Relaxed crystal structures

V2O5 (C2/m), relaxed in r2SCAN+D4:
{"group": "C2/m", "cell": {"a": 11.625, "b": 3.583, "c": 9.497, "beta": 111.88}, "sites": [["V", "4i", 0.1195, 0, 0.1792], ["V", "4i", 0.8294, 0, 0.1802], ["O", "4i", 0.6478, 0, 0.1427], ["O", "4i", 0.9529, 0, 0.1086], ["O", "4i", 0.2796, 0, 0.1326], ["O", "4i", 0.1601, 0, 0.3551], ["O", "4i", 0.8955, 0, 0.3557]]}

V2O5 (C2/m), relaxed in r2SCAN+D4:
{"group": "C2/m", "cell": {"a": 11.608, "b": 3.587, "c": 8.973, "beta": 109.01}, "sites": [["V", "4i", 0.9817, 0, 0.1851], ["V", "4i", 0.2726, 0, 0.1891], ["O", "4i", 0.4325, 0, 0.1489], ["O", "4i", 0.1085, 0, 0.1112], ["O", "4i", 0.7956, 0, 0.1402], ["O", "4i", 0.0429, 0, 0.3673], ["O", "4i", 0.3037, 0, 0.3713]]}

V2O5 (P321), relaxed in r2SCAN+D4:
{"group": "P321", "cell": {"a": 5.689, "c": 4.474}, "sites": [["V", "2d", "1/3", "2/3", 0.1131], ["O", "2d", "1/3", "2/3", 0.4666], ["O", "3e", 0.4321, 0, 0]]}

V2O5 (P21/m), relaxed in r2SCAN+D4:
{"group": "P2_1/m", "cell": {"a": 7.134, "b": 3.533, "c": 6.273, "beta": 90.34}, "sites": [["V", "2e", 0.9005, 0.25, 0.1957], ["V", "2e", 0.2787, 0.75, 0.2577], ["O", "2e", 0.9674, 0.75, 0.1466], ["O", "2e", 0.1932, 0.25, 0.2611], ["O", "2e", 0.7024, 0.25, 0.0368], ["O", "2e", 0.8243, 0.25, 0.439], ["O", "2e", 0.4902, 0.75, 0.3214]]}

V2O5 (C2/m), relaxed in r2SCAN+D4:
{"group": "C2/m", "cell": {"a": 19.993, "b": 3.549, "c": 9.757, "beta": 99.43}, "sites": [["V", "4i", 0.1561, 0, 0.0452], ["V", "4i", 0.7532, 0, 0.2672], ["V", "4i", 0.6038, 0, 0.3334], ["V", "4i", 0.9939, 0, 0.1792], ["O", "4i", 0.6576, 0, 0.0982], ["O", "4i", 0.2357, 0, 0.2049], ["O", "4i", 0.822, 0, 0.3688], ["O", "4i", 0.0673, 0, 0.9779], ["O", "4i", 0.1933, 0, 0.9118], ["O", "4i", 0.095, 0, 0.2684], ["O", "4i", 0.5223, 0, 0.1801], ["O", "4i", 0.6938, 0, 0.3839], ["O", "4i", 0.5734, 0, 0.4703], ["O", "4i", 0.9511, 0, 0.2987]]}

V4O9 (C2/m), relaxed in r2SCAN+D4:
{"group": "C2/m", "cell": {"a": 11.668, "b": 3.668, "c": 14.491, "beta": 94.7}, "sites": [["V", "4i", 0.1572, 0, 0.1298], ["V", "4i", 0.857, 0, 0.1158], ["V", "4i", 0.0433, 0, 0.3193], ["V", "4i", 0.3413, 0, 0.3152], ["O", "4i", 0.1404, 0, -0.001], ["O", "4i", 0.0137, 0, 0.148], ["O", "4i", 0.6931, 0, 0.1287], ["O", "4i", 0.3324, 0, 0.1448], ["O", "4i", 0.184, 0, 0.2711], ["O", "4i", 0.5072, 0, 0.2986], ["O", "4i", 0.8674, 0, 0.2852], ["O", "4i", 0.0735, 0, 0.4257], ["O", "4i", 0.332, 0, 0.4216]]}

V2O5 (C2/m), relaxed in r2SCAN+D4:
{"group": "C2/m", "cell": {"a": 11.618, "b": 3.585, "c": 9.816, "beta": 120.06}, "sites": [["V", "4i", 0.014, 0, 0.1859], ["V", "4i", 0.3043, 0, 0.187], ["O", "4i", 0.4586, 0, 0.1491], ["O", "4i", 0.1273, 0, 0.1114], ["O", "4i", 0.8193, 0, 0.1383], ["O", "4i", 0.1061, 0, 0.3681], ["O", "4i", 0.3668, 0, 0.3688]]}

V2O5 (P21/m), relaxed in r2SCAN+D4:
{"group": "P2_1/m", "cell": {"a": 14.965, "b": 3.561, "c": 9.771, "beta": 94.89}, "sites": [["V", "2e", 0.3768, 0.25, 0.9081], ["V", "2e", 0.5031, 0.75, 0.7342], ["V", "2e", 0.305, 0.75, 0.5919], ["V", "2e", 0.1605, 0.25, 0.6926], ["V", "2e", 0.0343, 0.75, 0.1592], ["V", "2e", 0.1778, 0.25, 0.0549], ["O", "2e", 0.3782, 0.75, 0.8564], ["O", "2e", 0.4804, 0.25, 0.7872], ["O", "2e", 0.5939, 0.75, 0.6672], ["O", "2e", 0.2594, 0.25, 0.9302], ["O", "2e", 0.4261, 0.25, 0.06], ["O", "2e", 0.2934, 0.25, 0.6515], ["O", "2e", 0.1978, 0.75, 0.7037], ["O", "2e", 0.4241, 0.75, 0.5881], ["O", "2e", 0.2654, 0.75, 0.4394], ["O", "2e", 0.0988, 0.25, 0.556], ["O", "2e", 0.045, 0.25, 0.1015], ["O", "2e", 0.1398, 0.75, 0.044], ["O", "2e", 0.9149, 0.75, 0.1736], ["O", "2e", 0.0769, 0.75, 0.3099], ["O", "2e", 0.2352, 0.25, 0.1954]]}

V2O5 (P21/m), relaxed in r2SCAN+rVV10:
{"group": "P2_1/m", "cell": {"a": 14.929, "b": 3.564, "c": 9.667, "beta": 95.05}, "sites": [["V", "2e", 0.377, 0.25, 0.9053], ["V", "2e", 0.5046, 0.75, 0.7325], ["V", "2e", 0.3063, 0.75, 0.5902], ["V", "2e", 0.1617, 0.25, 0.6919], ["V", "2e", 0.0341, 0.75, 0.1592], ["V", "2e", 0.1775, 0.25, 0.0539], ["O", "2e", 0.3785, 0.75, 0.8533], ["O", "2e", 0.4816, 0.25, 0.7854], ["O", "2e", 0.596, 0.75, 0.6656], ["O", "2e", 0.2593, 0.25, 0.9278], ["O", "2e", 0.4262, 0.25, 0.0595], ["O", "2e", 0.2953, 0.25, 0.6509], ["O", "2e", 0.199, 0.75, 0.7032], ["O", "2e", 0.4256, 0.75, 0.584], ["O", "2e", 0.2652, 0.75, 0.4366], ["O", "2e", 0.0999, 0.25, 0.5534], ["O", "2e", 0.0444, 0.25, 0.1009], ["O", "2e", 0.1396, 0.75, 0.043], ["O", "2e", 0.9143, 0.75, 0.1737], ["O", "2e", 0.077, 0.75, 0.3116], ["O", "2e", 0.2352, 0.25, 0.1962]]}

V3O7 (P21/c), relaxed in r2SCAN+D4:
{"group": "P2_1/c", "cell": {"a": 9.005, "b": 8.545, "c": 8.348, "beta": 108.54}, "sites": [["V", "4e", 0.157, 0.0154, 0.3333], ["V", "4e", 0.2821, 0.6483, 0.5266], ["V", "4e", 0.3403, 0.1392, 0.753], ["O", "4e", 0.0191, 0.5457, 0.1824], ["O", "4e", 0.1643, 0.5676, 0.6221], ["O", "4e", 0.2002, 0.695, 0.9167], ["O", "4e", 0.2268, 0.2113, 0.2636], ["O", "4e", 0.2927, 0.0713, 0.5558], ["O", "4e", 0.3312, 0.509, 0.3952], ["O", "4e", 0.4611, 0.7004, 0.6811]]}

V2O5 (P4/n), relaxed in r2SCAN+D4:
{"group": "P4/n", "origin": 2, "cell": {"a": 6.303, "c": 4.328}, "sites": [["V", "2a", 0.25, 0.75, 0], ["V", "2c", 0.25, 0.25, 0.3217], ["O", "2c", 0.25, 0.25, 0.687], ["O", "8g", 0.0345, 0.7015, 0.7734]]}
